Relaxed crystal structures

W11Ru4 (P42/mnm), relaxed in r2SCAN:
{"group": "P4_2/mnm", "cell": {"a": 9.63, "c": 4.983}, "sites": [["W", "2a", 0, 0, 0], ["W", "4f", 0.3984, 0.3984, 0], ["W", "8i", 0.1307, 0.4641, 0], ["W", "8j", 0.1835, 0.1835, 0.25], ["Ru", "8i", 0.068, 0.7373, 0]]}

Ta11Ir4 (P42/mnm), relaxed in r2SCAN:
{"group": "P4_2/mnm", "cell": {"a": 9.928, "c": 5.164}, "sites": [["Ta", "2a", 0, 0, 0], ["Ta", "4f", 0.3986, 0.3986, 0], ["Ta", "8i", 0.1293, 0.465, 0], ["Ta", "8j", 0.1854, 0.1854, 0.253], ["Ir", "8i", 0.0643, 0.739, 0]]}

Ta11Ir4 (P42/mnm), relaxed in PBEsol:
{"group": "P4_2/mnm", "cell": {"a": 9.877, "c": 5.136}, "sites": [["Ta", "2a", 0, 0, 0], ["Ta", "4f", 0.3981, 0.3981, 0], ["Ta", "8i", 0.1292, 0.4647, 0], ["Ta", "8j", 0.1848, 0.1848, 0.2527], ["Ir", "8i", 0.0654, 0.7385, 0]]}

Nb2Pt (P42/mnm), relaxed in r2SCAN:
{"group": "P4_2/mnm", "cell": {"a": 9.956, "c": 5.143}, "sites": [["Nb", "4f", 0.392, 0.392, 0], ["Nb", "8i", 0.1252, 0.4619, 0], ["Nb", "8j", 0.1781, 0.1781, 0.2534], ["Pt", "2a", 0, 0, 0], ["Pt", "8i", 0.0675, 0.7354, 0]]}

Nb2Os (P42/mnm), relaxed in r2SCAN:
{"group": "P4_2/mnm", "cell": {"a": 9.943, "c": 5.079}, "sites": [["Nb", "4f", 0.3955, 0.3955, 0], ["Nb", "8i", 0.1277, 0.4647, 0], ["Nb", "8j", 0.1809, 0.1809, 0.2499], ["Os", "2a", 0, 0, 0], ["Os", "8i", 0.0681, 0.7432, 0]]}

Ta2Au (P42/mnm), relaxed in r2SCAN:
{"group": "P4_2/mnm", "cell": {"a": 10.057, "c": 5.2}, "sites": [["Ta", "4f", 0.3957, 0.3957, 0], ["Ta", "8i", 0.1288, 0.4647, 0], ["Ta", "8j", 0.1828, 0.1828, 0.2499], ["Au", "2a", 0, 0, 0], ["Au", "8i", 0.0639, 0.7326, 0]]}

V11Cr4 (P42/mnm), relaxed in r2SCAN:
{"group": "P4_2/mnm", "cell": {"a": 9.03, "c": 4.753}, "sites": [["V", "2a", 0, 0, 0], ["V", "4f", 0.3929, 0.3929, 0], ["V", "8i", 0.1274, 0.4672, 0], ["V", "8j", 0.1855, 0.1855, 0.2511], ["Cr", "8i", 0.0651, 0.7438, 0]]}

Ta11Cr4 (P42/mnm), relaxed in r2SCAN:
{"group": "P4_2/mnm", "cell": {"a": 9.853, "c": 5.203}, "sites": [["Ta", "2a", 0, 0, 0], ["Ta", "4f", 0.3949, 0.3949, 0], ["Ta", "8i", 0.1283, 0.4673, 0], ["Ta", "8j", 0.1874, 0.1874, 0.2502], ["Cr", "8i", 0.0653, 0.7443, 0]]}

Ta (P42/mnm), no spin, relaxed in r2SCAN:
{"group": "P4_2/mnm", "cell": {"a": 9.946, "c": 5.337}, "sites": [["Ta", "4f", 0.4057, 0.4057, 0], ["Ta", "8i", 0.1331, 0.4823, 0], ["Ta", "8j", 0.2232, 0.2232, 0.2528], ["Ta", "8i", 0.0248, 0.7776, 0]]}

Cr11Ru4 (P42/mnm), relaxed in r2SCAN:
{"group": "P4_2/mnm", "cell": {"a": 9.038, "c": 4.653}, "sites": [["Cr", "2a", 0, 0, 0], ["Cr", "4f", 0.4072, 0.4072, 0], ["Cr", "8i", 0.0618, 0.7467, 0], ["Cr", "8j", 0.1867, 0.1867, 0.2523], ["Ru", "8i", 0.139, 0.4645, 0]]}

In11Sn4 (P42/mnm), relaxed in r2SCAN:
{"group": "P4_2/mnm", "cell": {"a": 11.503, "c": 6.159}, "sites": [["In", "2a", 0, 0, 0], ["In", "4f", 0.407, 0.407, 0], ["In", "8i", 0.0796, 0.7184, 0], ["In", "8j", 0.1746, 0.1746, 0.2502], ["Sn", "8i", 0.1428, 0.4304, 0]]}
